Relaxed structures: P6/mmm TiB2(10-12) on Pnnm PtO2(110)

1 cell of TiB2(10-12) on 1 of PtO2(110), with [1-210] along [001]; the film is strained by +4.2% and +3.8% in the plane and −0.8% along its normal. The learned potential PET-MAD placed the film on the substrate, for up to three pairs of terminations. DFT then relaxed up to 6 Å on each side of the interface, with the rest of the substrate held and the rest of the film rigid, and the same atoms of each slab alone.

The interface (16 B, 28 O, 14 Pt and 8 Ti atoms), relaxed in r2SCAN+rVV10:
66
Lattice="3.1543 0 0 0 6.3826 0 0 0 46.08" pbc="T T F"
O 3.151 3.169 6.67
O 1.576 5.237 7.591
Pt 3.151 0.066 7.867
O 1.574 1.287 7.876
Pt 1.574 3.268 7.868
O 3.152 3.429 9.124
O 0 6.037 9.862
O 1.577 1.908 10.757
Pt 3.154 3.126 11.078
Pt 1.577 6.321 11.079
O 1.576 4.341 11.386
O 0 0.242 12.291
O 0 2.8 13.06
O 1.577 5.104 13.952
Pt 1.577 3.125 14.271
Pt 0 6.316 14.271
O 1.577 1.146 14.59
O 0 3.45 15.482
O 0 6.008 16.251
O 1.577 1.929 17.143
Pt 0 3.142 17.462
Pt 1.577 6.333 17.462
O 1.577 4.354 17.781
O 0 0.276 18.673
O 0 2.833 19.443
O 1.577 5.137 20.335
Pt 1.577 3.158 20.654
Pt 0 6.349 20.654
O 1.577 1.179 20.973
O 0 3.483 21.865
O 0 6.041 22.634
O 1.615 1.866 23.526
Pt 0.053 3.084 23.823
Pt 1.581 6.276 23.877
O 1.618 4.293 24.166
O 3.138 0.034 25.124
O 0.065 2.649 25.697
O 1.47 4.967 26.904
Pt 1.361 3.02 27.079
Pt 3.091 6.121 27.339
O 1.458 1.048 27.605
O 2.05 3.119 28.977
Ti 0.431 1.863 29.232
B 0.252 5.895 29.614
B 1.852 0.148 30.213
Ti 1.907 4.21 30.587
B 1.887 1.66 31.146
B 0.325 2.49 31.495
Ti 0.297 0.068 31.973
B 0.311 4.047 32.398
B 1.887 4.81 32.875
Ti 1.882 2.393 33.325
B 1.885 6.351 33.788
B 0.308 0.742 34.234
Ti 0.309 4.713 34.692
B 0.308 2.279 35.14
B 1.886 3.056 35.584
Ti 1.885 0.627 36.059
B 1.884 4.604 36.496
B 0.307 5.387 36.956
Ti 0.309 2.899 37.367
B 0.307 0.552 37.943
B 1.886 1.338 38.341
Ti 1.885 5.215 38.758
B 1.886 2.977 39.122
B 0.31 3.761 39.407

The strained slab of P6/mmm TiB2(10-12) alone (16 B and 8 Ti atoms), relaxed in r2SCAN+rVV10:
24
Lattice="3.1543 0 0 0 6.3826 0 0 0 24" pbc="T T F"
Ti 0.337 1.603 7.005
B 0.337 5.747 7.43
B 1.914 0.056 7.682
Ti 1.914 4.105 8.239
B 1.914 1.678 8.657
B 0.337 2.454 9.097
Ti 0.337 0.036 9.619
B 0.337 3.997 10.029
B 1.914 4.764 10.486
Ti 1.914 2.341 10.931
B 1.914 6.299 11.408
B 0.336 0.686 11.849
Ti 0.337 4.657 12.306
B 0.336 2.223 12.755
B 1.914 3 13.199
Ti 1.913 0.571 13.674
B 1.912 4.548 14.111
B 0.335 5.331 14.57
Ti 0.337 2.843 14.981
B 0.335 0.496 15.558
B 1.914 1.282 15.956
Ti 1.913 5.159 16.373
B 1.914 2.921 16.737
B 0.338 3.705 17.021

The interface (16 B, 28 O, 14 Pt and 8 Ti atoms), relaxed in r2SCAN+rVV10:
66
Lattice="3.1543 0 0 0 6.3826 0 0 0 46.08" pbc="T T F"
O 3.151 3.169 6.671
O 1.576 5.237 7.592
Pt 3.151 0.066 7.868
O 1.574 1.287 7.877
Pt 1.574 3.268 7.87
O 3.152 3.429 9.125
O 0 6.037 9.863
O 1.577 1.908 10.758
Pt 3.154 3.126 11.079
Pt 1.577 6.321 11.081
O 1.576 4.341 11.387
O 0 0.242 12.292
O 0 2.8 13.061
O 1.577 5.104 13.953
Pt 1.577 3.125 14.272
Pt 0 6.316 14.272
O 1.577 1.146 14.591
O 0 3.45 15.483
O 0 6.008 16.252
O 1.577 1.929 17.145
Pt 0 3.142 17.463
Pt 1.577 6.333 17.463
O 1.577 4.354 17.782
O 0 0.276 18.674
O 0 2.833 19.444
O 1.577 5.137 20.336
Pt 1.577 3.158 20.655
Pt 0 6.349 20.655
O 1.577 1.179 20.974
O 0 3.483 21.866
O 0 6.041 22.635
O 1.577 1.93 23.535
Pt 3.154 3.146 23.832
Pt 1.577 6.335 23.848
O 1.577 4.356 24.161
O 3.154 0.192 25.068
O 3.152 2.809 25.805
O 1.575 5.119 26.765
Pt 1.575 3.17 26.994
Pt 3.152 6.261 27.208
O 1.574 1.159 27.61
O 3.152 3.321 28.231
B 1.574 0.936 29.091
B 3.151 0.115 29.463
Ti 3.151 2.67 30.002
B 3.15 5.047 30.48
B 1.573 4.27 30.874
Ti 1.573 0.29 31.251
B 1.573 2.738 31.8
B 3.15 1.947 32.228
Ti 3.15 4.372 32.686
B 3.15 0.406 33.129
B 1.573 6.02 33.572
Ti 1.573 2.037 34.049
B 1.573 4.475 34.496
B 3.15 3.71 34.941
Ti 3.15 6.133 35.4
B 3.149 2.17 35.867
B 1.572 1.392 36.301
Ti 1.572 3.824 36.721
B 1.571 6.234 37.231
B 3.149 5.461 37.678
Ti 3.149 1.529 38.118
B 3.15 3.865 38.684
B 1.573 3.141 38.912
Ti 1.571 5.457 39.37

The strained slab of P6/mmm TiB2(10-12) alone (16 B and 8 Ti atoms), relaxed in r2SCAN+rVV10:
24
Lattice="3.1543 0 0 0 6.3826 0 0 0 24" pbc="T T F"
B 1.57 1.057 6.983
B 3.147 0.292 7.273
Ti 3.147 2.54 7.62
B 3.147 5.034 8.029
B 1.57 4.246 8.433
Ti 1.57 0.227 9.016
B 1.57 2.709 9.414
B 3.147 1.929 9.881
Ti 3.147 4.34 10.313
B 3.147 0.376 10.794
B 1.57 5.985 11.239
Ti 1.57 2.029 11.693
B 1.57 4.444 12.148
B 3.147 3.679 12.593
Ti 3.147 6.102 13.053
B 3.146 2.139 13.52
B 1.569 1.361 13.954
Ti 1.569 3.793 14.373
B 1.569 6.204 14.884
B 3.146 5.43 15.33
Ti 3.146 1.498 15.77
B 3.147 3.834 16.337
B 1.571 3.11 16.565
Ti 1.568 5.426 17.023
